Relaxed structures: P21/c Sr2B2O5(100) on I-42d CuGaS2(101)

1 cell of Sr2B2O5(100) on 2 of CuGaS2(101), with [010] along [010]; the film is strained by −0.6% and −0.8% in the plane and +1.0% along its normal. The learned potential PET-MAD placed the film on the substrate, for up to three pairs of terminations. DFT then relaxed up to 6 Å on each side of the interface, with the rest of the substrate held and the rest of the film rigid, and the same atoms of each slab alone.

The interface (24 B, 20 Cu, 20 Ga, 60 O, 40 S and 24 Sr atoms), relaxed in r2SCAN+rVV10:
188
Lattice="5.3055 0 0 0 11.7306 0 0 0 60.48" pbc="T T F"
S 3.659 1.563 7.441
S 1.006 7.428 7.441
Cu 5.232 0.267 7.995
Cu 2.58 6.132 7.995
Cu 5.001 2.854 8.647
Cu 2.348 8.719 8.647
S 4.074 4.95 8.947
S 1.421 10.816 8.947
Ga 2.738 0.956 9.398
Ga 0.085 6.821 9.398
S 1.361 2.685 10.103
S 4.013 8.55 10.103
Ga 2.645 4.486 10.693
Ga 5.298 10.351 10.693
S 3.971 0.38 11.277
S 1.318 6.245 11.277
Cu 0.001 2.138 11.854
Cu 2.654 8.004 11.854
S 3.982 3.899 12.454
S 1.329 9.764 12.454
Cu 0 5.665 13.045
Cu 2.653 11.53 13.045
S 1.326 1.565 13.635
S 3.979 7.43 13.635
Ga 2.653 3.332 14.228
Ga 0 9.197 14.228
S 1.324 5.098 14.82
S 3.977 10.964 14.82
Ga 0 0.999 15.411
Ga 2.653 6.865 15.411
S 3.979 2.767 16.005
S 1.326 8.632 16.005
Cu 0 4.532 16.594
Cu 2.653 10.397 16.594
S 1.329 0.433 17.186
S 3.982 6.298 17.186
Cu 2.653 2.199 17.777
Cu 0 8.065 17.777
S 1.326 3.964 18.366
S 3.979 9.83 18.366
Ga 2.653 5.732 18.96
Ga 0 11.597 18.96
S 3.977 1.633 19.552
S 1.324 7.498 19.552
Ga 0 3.399 20.143
Ga 2.653 9.264 20.143
S 3.979 5.166 20.737
S 1.326 11.032 20.737
Cu 2.653 1.066 21.326
Cu 0 6.931 21.326
S 1.329 2.832 21.918
S 3.982 8.698 21.918
Cu 2.653 4.599 22.509
Cu 0 10.464 22.509
S 3.979 0.499 23.098
S 1.326 6.364 23.098
Ga 0 2.266 23.692
Ga 2.653 8.131 23.692
S 3.977 4.032 24.283
S 1.324 9.898 24.283
Ga 5.298 5.804 24.871
Ga 2.649 11.669 24.866
S 1.316 1.694 25.475
S 3.968 7.561 25.484
Cu 2.653 3.447 26.047
Cu 0.025 9.3 26.072
S 1.355 5.236 26.617
S 4.009 11.093 26.608
Cu 5.301 1.136 27.272
Cu 2.649 7.002 27.285
S 3.963 2.906 27.826
S 1.307 8.755 27.884
Ga 2.658 10.571 28.347
Ga 0.033 4.664 28.365
S 1.343 0.562 29.033
S 3.992 6.384 29.049
Ga 2.619 2.359 29.608
Ga 5.172 8.224 29.613
S 1.207 4.058 30.198
S 3.89 10.009 30.163
O 3.773 2.255 31.113
O 0.705 8.17 31.3
Sr 3.643 4.883 31.714
Sr 1.238 10.663 31.678
B 3.29 1.306 31.995
B 1.386 7.163 31.976
O 2.695 7.071 32.101
O 1.994 1.106 32.169
O 4.262 0.568 32.722
O 0.484 6.301 32.667
B 0.75 5.099 33.396
B 4.078 11.045 33.396
O 1.964 4.543 33.534
O 2.895 10.418 33.532
Sr 4.177 8.146 33.648
Sr 0.628 2.229 33.717
O 4.908 4.495 33.815
O 5.249 10.463 33.783
O 2.224 1.965 35.485
O 2.603 7.821 35.459
Sr 3.285 4.268 35.619
Sr 1.541 10.134 35.6
O 0.246 7.827 35.719
O 4.574 1.98 35.77
B 3.377 1.379 35.9
B 1.447 7.235 35.873
O 3.176 0.158 36.591
O 1.651 6.023 36.592
B 0.856 5.056 37.302
B 3.971 10.922 37.301
O 4.813 5.169 37.393
O 0.014 11.03 37.392
Sr 0.865 1.7 37.596
Sr 3.961 7.57 37.595
O 1.623 4.05 37.799
O 3.202 9.917 37.797
O 4.276 2.012 39.26
O 0.547 7.876 39.258
Sr 3.522 4.365 39.46
Sr 1.308 10.223 39.459
O 2.159 0.894 39.663
O 2.666 6.764 39.662
B 3.508 1.002 39.751
B 1.317 6.87 39.751
O 4.305 0.03 40.455
O 0.523 5.898 40.457
B 0.727 4.695 41.184
B 4.101 10.559 41.182
O 1.931 4.108 41.324
O 2.898 9.971 41.325
Sr 0.623 1.805 41.445
Sr 4.202 7.67 41.449
O 4.876 4.125 41.617
O 5.258 9.989 41.614
O 2.222 1.477 43.228
O 2.605 7.343 43.231
Sr 3.278 3.792 43.394
Sr 1.55 9.66 43.392
O 4.583 1.489 43.515
O 0.245 7.355 43.517
B 3.378 0.902 43.655
B 1.449 6.768 43.657
O 1.651 5.562 44.378
O 3.176 11.428 44.377
B 0.856 4.596 45.089
B 3.971 10.461 45.087
O 4.813 4.709 45.18
O 0.014 10.57 45.178
Sr 0.865 1.239 45.382
Sr 3.961 7.11 45.381
O 1.623 3.589 45.585
O 3.202 9.457 45.583
O 4.276 1.551 47.047
O 0.547 7.415 47.045
Sr 3.522 3.904 47.246
Sr 1.308 9.763 47.245
O 2.159 0.433 47.449
O 2.666 6.303 47.449
B 3.508 0.541 47.538
B 1.317 6.409 47.537
O 0.523 5.438 48.243
O 4.305 11.3 48.241
B 0.729 4.231 48.967
B 4.1 10.094 48.965
O 1.929 3.641 49.118
O 2.9 9.504 49.121
Sr 0.621 1.35 49.195
Sr 4.206 7.213 49.197
O 4.88 3.65 49.387
O 5.254 9.513 49.385
O 2.272 0.918 50.887
O 2.563 6.775 50.894
Sr 3.282 3.306 51.218
Sr 1.546 9.169 51.216
O 4.599 0.993 51.304
O 0.236 6.859 51.303
B 3.397 0.398 51.429
B 1.435 6.26 51.435
O 1.689 5.179 52.331
O 3.14 11.043 52.318
B 0.823 4.083 52.811
B 4.005 9.95 52.803
O 4.811 4.305 52.909
O 0.017 10.171 52.904
Sr 0.964 0.643 52.966
O 1.508 2.953 53.028
Sr 3.873 6.512 52.968
O 3.322 8.82 53.022

The strained slab of P21/c Sr2B2O5(100) alone (24 B, 60 O and 24 Sr atoms), relaxed in r2SCAN+rVV10:
108
Lattice="5.3055 0 0 0 11.7306 0 0 0 34.56" pbc="T T F"
O 4.157 2.636 6.659
Sr 3.62 4.942 6.732
O 0.674 8.501 6.659
Sr 1.212 10.807 6.731
O 2.155 1.277 6.802
O 2.675 7.142 6.802
B 3.473 1.507 6.9
B 1.358 7.372 6.9
O 4.343 0.423 7.395
O 0.488 6.289 7.397
B 0.746 5.193 8.269
B 4.086 11.058 8.267
O 1.947 4.595 8.395
O 2.884 10.46 8.395
Sr 0.626 2.286 8.486
Sr 4.204 8.152 8.486
O 4.922 4.671 8.807
O 5.215 10.536 8.805
O 2.223 1.94 10.309
O 2.605 7.803 10.307
Sr 3.274 4.245 10.505
Sr 1.555 10.109 10.503
O 4.58 1.956 10.584
O 0.249 7.822 10.585
B 3.379 1.362 10.73
B 1.449 7.226 10.73
O 3.176 0.151 11.45
O 1.651 6.016 11.451
B 0.856 5.05 12.162
B 3.971 10.915 12.16
O 4.813 5.162 12.253
O 0.015 11.024 12.251
Sr 0.866 1.693 12.455
Sr 3.961 7.563 12.454
O 1.623 4.043 12.658
O 3.202 9.91 12.656
O 4.276 2.005 14.12
O 0.548 7.869 14.118
Sr 3.522 4.358 14.319
Sr 1.309 10.216 14.318
O 2.16 0.887 14.522
O 2.667 6.757 14.522
B 3.509 0.995 14.611
B 1.317 6.863 14.61
O 4.305 0.024 15.314
O 0.523 5.891 15.316
B 0.727 4.689 16.043
B 4.102 10.552 16.042
O 1.931 4.101 16.183
O 2.898 9.964 16.184
Sr 0.624 1.799 16.305
Sr 4.202 7.663 16.308
O 4.876 4.118 16.476
O 5.258 9.982 16.474
O 2.222 1.47 18.087
O 2.606 7.336 18.09
Sr 3.278 3.785 18.253
Sr 1.55 9.653 18.252
O 4.583 1.482 18.375
O 0.245 7.348 18.376
B 3.379 0.895 18.514
B 1.449 6.761 18.517
O 1.651 5.555 19.238
O 3.176 11.421 19.236
B 0.856 4.589 19.948
B 3.971 10.455 19.946
O 4.813 4.702 20.039
O 0.015 10.563 20.038
Sr 0.866 1.232 20.241
Sr 3.961 7.103 20.24
O 1.623 3.582 20.444
O 3.202 9.45 20.443
O 4.276 1.544 21.906
O 0.548 7.409 21.904
Sr 3.522 3.897 22.106
Sr 1.309 9.756 22.105
O 2.16 0.426 22.308
O 2.667 6.296 22.308
B 3.509 0.535 22.397
B 1.317 6.402 22.396
O 0.523 5.431 23.103
O 4.305 11.293 23.101
B 0.73 4.224 23.826
B 4.101 10.087 23.825
O 1.929 3.634 23.977
O 2.901 9.497 23.98
Sr 0.622 1.343 24.055
Sr 4.206 7.207 24.056
O 4.881 3.643 24.247
O 5.255 9.506 24.244
O 2.272 0.911 25.746
O 2.564 6.768 25.753
Sr 3.282 3.299 26.077
Sr 1.547 9.162 26.075
O 4.599 0.986 26.163
O 0.236 6.852 26.163
B 3.397 0.391 26.289
B 1.436 6.253 26.295
O 1.689 5.172 27.19
O 3.14 11.036 27.177
B 0.824 4.076 27.67
B 4.005 9.943 27.662
Sr 0.965 0.636 27.825
O 4.812 4.298 27.768
Sr 3.874 6.505 27.827
O 0.017 10.164 27.763
O 1.508 2.947 27.887
O 3.322 8.813 27.881

The interface (24 B, 20 Cu, 20 Ga, 60 O, 40 S and 24 Sr atoms), relaxed in r2SCAN+rVV10:
188
Lattice="5.3055 0 0 0 11.7306 0 0 0 60.48" pbc="T T F"
S 3.98 5.031 7.399
S 1.327 10.896 7.399
S 1.266 2.735 8.386
S 3.919 8.601 8.386
Ga 2.272 0.771 8.525
Ga 4.925 6.636 8.525
Ga 2.645 4.394 9.079
Ga 5.298 10.259 9.079
S 4.054 0.371 9.808
S 1.401 6.236 9.808
Cu 0.099 2.175 10.268
Cu 2.752 8.04 10.268
S 3.967 3.873 10.909
S 1.314 9.738 10.909
Cu 5.272 5.646 11.49
Cu 2.62 11.511 11.49
S 1.327 1.569 12.102
S 3.98 7.435 12.102
Ga 2.653 3.332 12.691
Ga 0 9.197 12.691
S 1.324 5.098 13.283
S 3.977 10.964 13.283
Ga 0 0.999 13.874
Ga 2.653 6.865 13.874
S 3.979 2.767 14.468
S 1.326 8.632 14.468
Cu 0 4.532 15.057
Cu 2.653 10.397 15.057
S 1.329 0.433 15.649
S 3.982 6.298 15.649
Cu 2.653 2.199 16.24
Cu 0 8.065 16.24
S 1.326 3.964 16.829
S 3.979 9.83 16.829
Ga 2.653 5.732 17.423
Ga 0 11.597 17.423
S 3.977 1.633 18.015
S 1.324 7.498 18.015
Ga 0 3.399 18.606
Ga 2.653 9.264 18.606
S 3.979 5.166 19.2
S 1.326 11.032 19.2
Cu 2.653 1.066 19.789
Cu 0 6.931 19.789
S 1.329 2.832 20.38
S 3.982 8.698 20.38
Cu 2.653 4.599 20.972
Cu 0 10.464 20.972
S 3.979 0.499 21.561
S 1.326 6.364 21.561
Ga 0 2.266 22.155
Ga 2.653 8.131 22.155
S 3.977 4.032 22.746
S 1.324 9.898 22.746
Ga 0 5.798 23.338
Ga 2.653 11.664 23.338
S 1.326 1.701 23.932
S 3.979 7.566 23.932
Cu 2.653 3.466 24.521
Cu 0 9.331 24.521
S 1.353 5.248 25.087
S 3.99 11.099 25.108
Cu 0.025 1.116 25.728
Cu 2.669 7.011 25.735
S 3.991 2.892 26.26
S 1.318 8.772 26.288
Ga 0.011 4.647 26.83
Ga 2.673 10.498 26.879
S 1.385 0.57 27.476
S 4.062 6.456 27.46
Ga 2.748 2.342 28.098
Ga 0.095 8.222 28.149
S 1.349 4.115 28.59
S 3.934 9.929 28.7
Cu 4.983 0.172 28.795
Cu 2.366 6.089 28.785
S 3.838 1.698 29.95
S 1.224 7.56 29.978
Cu 0.013 3.27 30.113
Cu 2.369 9.384 30.304
O 0.988 3.409 31.821
Sr 4.031 6.892 31.828
Sr 1.507 1.061 31.859
O 4.467 9.232 31.926
O 2.506 10.593 31.892
O 3.024 4.704 32.011
B 1.711 4.527 32.136
B 3.834 10.379 32.155
O 0.858 5.509 32.745
O 4.648 11.396 32.738
B 4.372 0.833 33.505
B 1.128 6.68 33.504
O 3.148 1.378 33.607
O 2.334 7.272 33.569
Sr 4.511 3.724 33.725
Sr 0.973 9.543 33.699
O 0.192 1.417 33.98
O 5.304 7.232 34.012
O 2.917 4.054 35.516
O 2.559 9.928 35.497
Sr 1.857 1.752 35.699
Sr 3.618 7.616 35.682
O 0.565 4.042 35.802
O 4.915 9.92 35.778
B 1.765 4.638 35.94
B 3.712 10.509 35.925
O 1.975 5.851 36.65
O 3.5 11.716 36.649
O 0.338 0.843 37.45
B 4.295 0.952 37.359
B 1.179 6.817 37.36
O 5.136 6.705 37.451
Sr 4.285 4.304 37.652
Sr 1.189 10.174 37.654
O 3.526 1.956 37.855
O 1.947 7.824 37.857
O 0.871 3.998 39.316
O 4.599 9.862 39.318
Sr 1.632 1.65 39.517
Sr 3.846 7.509 39.518
O 2.99 5.11 39.72
O 2.483 10.98 39.721
B 1.641 5.004 39.809
B 3.832 10.872 39.809
O 4.629 0.113 40.513
O 0.847 5.976 40.515
B 4.425 1.315 41.241
B 1.051 7.178 41.242
O 3.222 1.903 41.383
O 2.254 7.765 41.382
Sr 4.526 4.204 41.507
Sr 0.947 10.068 41.503
O 0.276 1.885 41.672
O 5.2 7.749 41.675
O 2.929 4.531 43.289
O 2.546 10.396 43.286
Sr 1.874 2.214 43.45
Sr 3.602 8.082 43.452
O 0.569 4.519 43.575
O 4.907 10.385 43.573
B 1.772 5.106 43.715
B 3.702 10.972 43.712
O 3.5 0.446 44.435
O 1.975 6.312 44.436
B 4.295 1.412 45.145
B 1.179 7.278 45.147
O 0.338 1.304 45.236
O 5.136 7.165 45.238
Sr 4.285 4.764 45.439
Sr 1.189 10.635 45.44
O 3.526 2.417 45.641
O 1.947 8.285 45.643
O 0.871 4.458 47.103
O 4.599 10.323 47.105
Sr 1.632 2.111 47.303
Sr 3.846 7.97 47.304
O 2.99 5.571 47.507
O 2.483 11.441 47.507
B 1.641 5.465 47.595
B 3.832 11.332 47.596
O 4.629 0.573 48.299
O 0.847 6.436 48.301
B 4.424 1.78 49.023
B 1.053 7.643 49.025
O 3.224 2.37 49.179
O 2.253 8.233 49.176
Sr 4.529 4.66 49.255
Sr 0.945 10.524 49.253
O 0.273 2.361 49.443
O 5.204 8.224 49.445
O 2.595 10.956 50.945
O 2.887 5.099 50.952
Sr 1.87 2.704 51.274
Sr 3.606 8.568 51.276
O 0.559 5.015 51.361
O 4.923 10.881 51.362
B 1.759 5.614 51.493
B 3.721 11.476 51.487
O 3.463 0.831 52.376
O 2.012 6.695 52.389
B 4.329 1.924 52.861
B 1.147 7.791 52.869
O 0.341 1.703 52.962
Sr 4.197 5.362 53.026
O 5.135 7.569 52.967
Sr 1.288 11.231 53.023
O 3.646 3.054 53.08
O 1.831 8.92 53.086
